Relaxed point defects in Y2NiGaSn5 (Amm2)

Each is one defect in a periodic cell, named by the atoms that it adds and removes. Nearby atoms may have rearranged, and its site needn't be the most stable one. Unless it was free, the lattice is the bulk crystal's, which may come from another functional.

One Y vacancy (Ga6Ni6Sn30Y11), relaxed in PBEsol:
53
Lattice="-4.2507 8.5756 0 8.5014 8.5756 0 -21.2536 -10.7194 -11.4076" pbc="T T T"
Y -12.774 -2.148 -11.396
Ni -19.126 -8.565 -10.194
Ni -14.865 -4.266 -10.158
Ni -19.129 -0.008 -10.187
Ni -14.888 -0.006 -10.207
Ni -14.884 4.312 -10.166
Ni -19.128 -4.28 -10.126
Ga -12.751 -4.303 -9.064
Ga -17.003 -0.005 -9.051
Ga -12.759 0.005 -9.109
Ga -16.992 -4.284 -9.04
Ga -8.508 -0.004 -9.042
Ga -12.764 4.297 -9.045
Sn -14.89 -6.437 -8.901
Sn -19.124 -2.13 -8.873
Sn -14.887 -2.125 -8.853
Sn -10.636 -2.124 -8.862
Sn -14.877 2.142 -8.918
Sn -10.64 2.138 -8.881
Sn -12.717 0.048 -6.34
Sn -8.552 -0.027 -6.269
Sn -4.267 4.232 -6.311
Sn -12.781 4.322 -6.293
Sn -8.436 4.316 -6.267
Sn -8.462 8.542 -6.296
Sn -14.866 2.138 -6.051
Sn -6.38 2.073 -6.028
Sn -10.61 2.208 -6.017
Sn -10.617 6.431 -6.008
Sn -10.774 -2.163 -5.94
Sn -6.207 6.439 -5.931
Y -4.212 2.002 -3.728
Y -8.5 2.14 -3.715
Y -8.45 6.44 -3.723
Y -0.044 6.421 -3.724
Y -4.288 10.868 -3.729
Sn -6.117 4.371 -3.196
Sn -2.403 8.483 -3.207
Sn -6.398 -0.025 -3.051
Sn -2.397 4.4 -3.128
Sn -6.097 8.462 -3.135
Sn -2.097 12.888 -3.043
Sn -2.125 2.141 -1.249
Sn -2.113 6.457 -1.187
Sn -2.111 10.646 -1.225
Sn 2.096 10.779 -1.22
Sn 2.103 14.979 -1.182
Sn 2.126 6.436 -1.136
Y 0 4.271 -0.046
Y 4.228 4.277 -0.005
Y 0.008 8.582 -0.002
Y 4.251 8.605 -0.026
Y 4.259 12.833 -0.008

One Ni vacancy (Ga6Ni5Sn30Y12), relaxed in PBEsol:
53
Lattice="-4.2507 8.5756 0 8.5014 8.5756 0 -21.2536 -10.7194 -11.4076" pbc="T T T"
Ni -19.163 -4.309 -10.165
Ni -14.847 -4.27 -10.166
Ni -19.125 0.002 -10.176
Ni -19.144 -8.655 -10.145
Ni -14.852 0.082 -10.148
Ga -17.006 -4.292 -9.073
Ga -16.995 0.015 -9.059
Ga -8.506 -0.017 -9.054
Ga -16.961 4.294 -9.101
Ga -12.799 4.283 -9.094
Ga -12.749 -0.009 -9.017
Sn -14.885 2.346 -9.026
Sn -14.884 6.232 -9.021
Sn -14.941 -6.426 -8.9
Sn -19.075 -2.149 -8.904
Sn -14.946 -2.106 -8.915
Sn -10.58 2.105 -8.905
Sn -12.748 -0.004 -6.274
Sn -8.503 -0.01 -6.298
Sn -12.738 4.291 -6.296
Sn -8.503 4.282 -6.299
Sn -4.244 4.293 -6.311
Sn -8.483 8.589 -6.305
Sn -10.619 -2.141 -6.105
Sn -14.856 2.153 -6.104
Sn -10.619 6.439 -6.052
Sn -6.361 6.419 -6.059
Sn -10.63 2.139 -6.046
Sn -6.366 2.144 -6.049
Y -8.495 6.433 -3.757
Y -8.516 2.11 -3.734
Y -4.22 2.171 -3.746
Y -4.236 6.425 -3.731
Y -0.006 6.442 -3.733
Y -4.252 10.72 -3.714
Sn -6.354 -0.002 -3.107
Sn -6.379 4.287 -3.12
Sn -6.372 8.576 -3.112
Sn -2.117 12.861 -3.119
Sn -2.11 4.356 -2.954
Sn -2.13 8.502 -2.939
Sn -2.169 2.131 -1.173
Sn 2.126 6.418 -1.188
Sn -2.112 10.73 -1.171
Sn 2.116 10.72 -1.205
Sn 2.098 15.009 -1.188
Sn -2.131 6.425 -0.789
Y -0.06 0.053 -0.033
Y 0.044 4.226 -0.03
Y 0.057 8.616 -0.037
Y 4.229 8.562 -0.03
Y 4.178 12.819 -0.031
Y 0.002 12.861 -0.026

One Ga vacancy (Ga5Ni6Sn30Y12), relaxed in PBEsol:
53
Lattice="-4.2507 8.5756 0 8.5014 8.5756 0 -21.2536 -10.7194 -11.4076" pbc="T T T"
Y -21.26 -6.413 -11.396
Y -17 -6.418 -11.386
Y -21.268 -2.169 -11.388
Y -17.003 -2.163 -11.395
Ni -14.882 0.008 -10.154
Ni -14.774 4.293 -10.151
Ni -19.142 -8.582 -10.143
Ni -19.126 -4.283 -10.136
Ni -14.971 -4.278 -10.149
Ni -19.111 0.021 -10.143
Ga -17.042 -4.285 -8.976
Sn -12.751 -4.289 -8.979
Ga -17.008 0.035 -9.005
Ga -12.751 -0.031 -9.012
Ga -8.501 -0.003 -9.023
Ga -12.71 4.286 -8.974
Sn -19.136 -2.125 -8.873
Sn -14.953 -2.11 -8.861
Sn -14.804 2.121 -8.858
Sn -10.623 2.135 -8.865
Sn -14.95 -6.436 -8.849
Sn -10.569 -2.128 -8.848
Sn -8.496 0.005 -6.254
Sn -12.88 0.112 -6.253
Sn -12.777 4.319 -6.232
Sn -8.459 4.268 -6.232
Sn -8.348 8.469 -6.246
Sn -10.706 -2.115 -6.017
Sn -10.626 2.143 -6.015
Sn -6.276 2.125 -6.018
Sn -15.03 2.323 -6.022
Sn -6.186 6.24 -6.031
Sn -10.606 6.441 -6.02
Y -8.479 2.161 -3.724
Y -8.481 6.424 -3.723
Y -0.008 6.416 -3.719
Y -4.252 10.721 -3.72
Y -4.254 2.088 -3.645
Y -4.236 6.487 -3.649
Sn -6.383 -0.025 -3.093
Sn -6.326 4.287 -3.106
Sn -2.159 4.285 -3.133
Sn -6.369 8.572 -3.088
Sn -2.098 8.597 -3.07
Sn -2.114 12.866 -3.09
Sn -2.129 2.153 -1.172
Sn -2.169 6.421 -1.162
Sn 2.122 6.424 -1.158
Sn -2.115 10.742 -1.157
Sn 2.089 10.703 -1.164
Sn 2.153 15 -1.159
Y -0.002 0.06 -0.021
Y 4.24 12.797 -0.019

One Sn vacancy (Ga6Ni6Sn29Y12), relaxed in PBEsol:
53
Lattice="-4.2507 8.5756 0 8.5014 8.5756 0 -21.2536 -10.7194 -11.4076" pbc="T T T"
Ni -14.88 -0.019 -10.3
Ni -14.878 4.242 -10.296
Ni -19.132 -8.628 -10.176
Ni -19.158 -4.341 -10.19
Ni -14.867 -4.314 -10.175
Ni -19.104 -0.021 -10.2
Ga -17.012 -4.306 -9.101
Ga -16.984 -0.038 -9.081
Ga -12.772 -0.039 -9.099
Ga -16.985 4.243 -9.091
Ga -12.779 4.246 -9.071
Ga -12.744 8.518 -9.097
Sn -19.137 -2.18 -8.954
Sn -14.874 -2.143 -8.951
Sn -14.912 -6.463 -8.909
Sn -10.647 -2.218 -8.941
Sn -14.882 2.111 -8.948
Sn -10.612 2.096 -8.908
Sn -12.747 -0.033 -6.341
Sn -8.508 -0.042 -6.324
Sn -4.253 4.247 -6.314
Sn -12.746 4.255 -6.305
Sn -8.496 4.261 -6.338
Sn -8.49 8.536 -6.322
Sn -10.629 -2.182 -6.076
Sn -14.87 2.103 -6.083
Sn -10.625 2.108 -6.064
Sn -6.365 2.096 -6.059
Sn -10.628 6.408 -6.081
Sn -6.357 6.405 -6.087
Y -8.514 2.117 -3.769
Y -4.205 2.098 -3.757
Y -8.485 6.391 -3.775
Y -4.227 6.417 -3.768
Y -0.045 6.394 -3.755
Y -4.273 10.667 -3.767
Sn -6.38 -0.04 -3.146
Sn -6.332 4.242 -3.144
Sn -2.164 12.842 -3.127
Sn -6.363 8.528 -3.01
Sn -2.133 8.549 -3.024
Sn -2.108 2.32 -1.366
Sn -2.156 6.184 -1.362
Sn 2.177 6.415 -1.206
Sn -2.121 10.71 -1.187
Sn 2.062 10.664 -1.215
Sn 2.094 14.93 -1.185
Y -4.259 8.528 -0.085
Y -0.066 8.463 -0.072
Y 4.303 8.615 -0.083
Y 0.029 4.278 -0.011
Y -0.011 12.821 -0.03
Y 4.21 12.801 -0.012
